Relaxed crystal structures

CdGeN2 (Pna21), relaxed in r2SCAN:
{"group": "Pna2_1", "cell": {"a": 5.613, "b": 6.891, "c": 5.425}, "sites": [["Cd", "4a", 0.0789, 0.1236, 0], ["Ge", "4a", 0.0662, 0.6254, 0.0033], ["N", "4a", 0.0475, 0.5928, 0.3435], ["N", "4a", 0.1143, 0.1576, 0.4151]]}

YWN2 (P-1), relaxed in r2SCAN:
{"group": "P-1", "cell": {"a": 6.38, "b": 6.434, "c": 5.673, "alpha": 107.2, "beta": 90.02, "gamma": 59.99}, "sites": [["Y", "2i", 0.4945, 0.7619, 0.5219], ["Y", "2i", 0.9958, 0.7588, 0.5215], ["W", "2i", 0.246, 0.2933, 0.0002], ["W", "2i", 0.7153, 0.2816, -0.0033], ["N", "2i", 0.3724, 0.513, 0.2563], ["N", "2i", 0.8754, 0.4925, 0.2368], ["N", "2i", 0.3842, -0.0155, 0.2154], ["N", "2i", 0.8878, 0.9703, 0.2013]]}
